Relaxed structures from a DFT study of the aqueous cleavage of the Si-O bond of Si(OSiH3)(CH3)2-OSiH3 (a cluster model of a low-k organosilicate) by water (helped by H3PO4); 3 further explicit waters

They can include metastable forms and fragments. Learned potentials proposed many of the starting structures.

The reactants' complex (2 C, 23 H, 10 O, 1 P and 3 Si atoms, singlet), relaxed in B3LYP-D4 in a continuum of water:
39
pbc="F F F"
C -2.224 3.161 -0.136
Si -1.812 1.41 -0.559
C -2.47 0.834 -2.183
O -0.147 1.225 -0.535
Si 1.123 1.648 -1.524
O -2.347 0.387 0.63
Si -2.7 0.415 2.251
O -1.905 -2.345 -0.138
O 2.214 -1.992 2.354
P 1.192 -1.599 1.247
O 0.013 -2.582 1.529
O 0.725 -0.133 1.622
O 1.705 -1.649 -0.158
O 4.527 -0.93 2.123
O 4.283 -0.814 -0.572
O -0.096 -2.151 -2.166
H -3.317 3.304 -0.094
H -1.796 3.448 0.838
H -1.82 3.843 -0.902
H -2.205 -0.218 -2.368
H -3.568 0.929 -2.207
H -2.057 1.444 -3.004
H 2.348 1.636 -0.698
H 1.24 0.683 -2.639
H 0.879 3.006 -2.066
H -2.483 -0.948 2.781
H -1.826 1.387 2.947
H -4.118 0.807 2.432
H -1.37 -2.293 -0.972
H -2.202 -1.428 0.03
H -0.786 -2.511 0.876
H 4.271 0.086 -0.932
H 0.384 0.389 0.848
H 4.566 -0.042 2.512
H 3.141 -1.544 2.298
H 0.128 -2.999 -2.578
H 3.333 -1.081 -0.518
H 4.555 -0.793 1.138
H 0.621 -1.987 -1.507

The products' complex (2 C, 23 H, 10 O, 1 P and 3 Si atoms, singlet), relaxed in B3LYP-D4 in a continuum of water:
39
pbc="F F F"
C 2.071 -0.137 3.024
Si 1.682 -0.578 1.265
C 3.023 -1.513 0.4
O 1.349 0.803 0.42
Si 1.473 2.44 0.426
O -0.28 0.971 -2.788
Si 1.25 0.348 -2.963
O -2.416 -0.158 -4.082
O -1.979 0.616 -0.631
P -2.544 -0.861 -0.6
O -3.4 -1.031 -1.888
O -1.302 -1.809 -0.815
O -3.324 -1.159 0.63
O -1.734 -0.792 2.799
O 0.318 -1.536 1.227
O -1.575 1.696 1.656
H 2.29 -1.042 3.614
H 1.224 0.386 3.497
H 2.952 0.524 3.074
H 3.288 -2.422 0.964
H 2.705 -1.812 -0.611
H 3.927 -0.89 0.305
H 1.321 2.977 1.8
H 0.431 3.006 -0.458
H 2.808 2.84 -0.086
H 2.272 1.25 -2.384
H 1.457 0.251 -4.426
H 1.358 -0.993 -2.347
H -2.111 -0.876 -4.659
H -1.595 0.286 -3.757
H -1.827 1.07 0.282
H -3.001 -0.711 -2.782
H -0.613 -1.743 -0.077
H -2.445 -1.029 2.153
H -1.993 -1.158 3.658
H -0.745 0.926 -1.921
H -0.382 -1.33 1.902
H -2.313 2.268 1.917
H -1.618 0.92 2.263

An intermediate (2 C, 23 H, 10 O, 1 P and 3 Si atoms, singlet), relaxed in B3LYP-D4 in a continuum of water:
39
pbc="F F F"
C 1.201 1.157 1.241
Si -0.077 -0.191 1.304
C -0.512 -1.335 -0.093
O -0.863 -0.39 2.748
Si -1.233 -1.507 3.898
O -1.533 1.005 0.815
Si -2.892 1.358 1.748
O -1.237 1.89 -1.542
O 1.27 1.654 -2.188
P 2.025 0.449 -2.68
O 2.814 0.851 -4.037
O 1.012 -0.7 -3.117
O 3.073 -0.162 -1.801
O 3.017 -2.042 0.073
O 1.305 -1.497 1.927
O -1.502 0.008 -3.57
H 1.546 1.36 2.269
H 2.075 0.832 0.658
H 0.818 2.092 0.813
H 0.287 -2.043 -0.347
H -0.777 -0.768 -0.995
H -1.402 -1.913 0.207
H -2.355 -0.964 4.698
H -0.065 -1.745 4.78
H -1.642 -2.785 3.266
H -3.704 2.267 0.908
H -3.644 0.12 2.034
H -2.488 2.037 2.995
H -1.496 2.817 -1.665
H -1.448 1.41 -0.136
H -0.254 1.833 -1.771
H 2.264 1.343 -4.67
H 0.076 -0.403 -3.333
H 2.804 -2.88 -0.364
H 2.991 -1.35 -0.649
H 1.817 -1.228 2.708
H 1.99 -1.736 1.206
H -1.652 0.43 -4.43
H -1.608 0.727 -2.906
